Relaxed structures from a DFT study of a free-standing 0.66 nm thick (111) film of Rh (Fm-3m); 3 atomic layers, with 8 F atoms/nm² adsorbed in an ordered layer on the top face

They can include metastable forms, forms that only their symmetry keeps from distorting, and reference structures, such as a clean host or a free molecule. Many lattices were held, and may come from another functional.

A film (1 F and 6 Rh atoms), relaxed in PBEsol:
7
Lattice="4.0353 2.3298 0 -1.3451 2.3298 0 0 0 19.4" pbc="T T F"
Rh -0.008 1.597 7.547
Rh 2.679 1.586 7.515
Rh 2.672 3.128 9.613
Rh 1.333 0.778 9.709
Rh 1.328 2.324 11.76
Rh 3.996 2.364 11.757
F 2.717 2.057 13.387

A film (1 F and 6 Rh atoms), relaxed in PBEsol:
7
Lattice="4.0353 2.3298 0 -1.3451 2.3298 0 0 0 19.4" pbc="T T F"
Rh 0.01 1.559 7.509
Rh 2.689 1.553 7.474
Rh 2.672 3.096 9.569
Rh 1.325 0.765 9.678
Rh 1.304 2.306 11.721
Rh 4.005 2.313 11.71
F 2.836 1.638 13.316

A film (1 F and 6 Rh atoms), relaxed in r2SCAN:
7
Lattice="4.0353 2.3298 0 -1.3451 2.3298 0 0 0 19.4" pbc="T T F"
Rh 2.692 1.554 7.441
Rh 0.012 1.561 7.488
Rh 2.672 3.096 9.552
Rh 1.326 0.766 9.687
Rh 1.302 2.305 11.742
Rh 4.006 2.313 11.729
F 2.832 1.635 13.338

A film (1 F and 6 Rh atoms), relaxed in PBEsol:
7
Lattice="4.0353 2.3298 0 -1.3451 2.3298 0 0 0 19.4" pbc="T T F"
Rh -0.027 1.541 7.561
Rh 2.673 1.547 7.552
Rh 1.331 0.772 9.67
Rh 2.682 3.105 9.698
Rh -0.001 0.003 11.793
Rh 1.349 2.336 11.773
F 0.099 0.061 13.688

A film (1 F and 6 Rh atoms), relaxed in r2SCAN:
7
Lattice="4.0353 2.3298 0 -1.3451 2.3298 0 0 0 19.4" pbc="T T F"
Rh -0.135 1.479 7.549
Rh 2.558 1.481 7.558
Rh 1.23 0.714 9.667
Rh 2.57 3.041 9.741
Rh 1.243 2.275 11.829
Rh 3.946 2.282 11.825
F 0.728 0.424 13.565
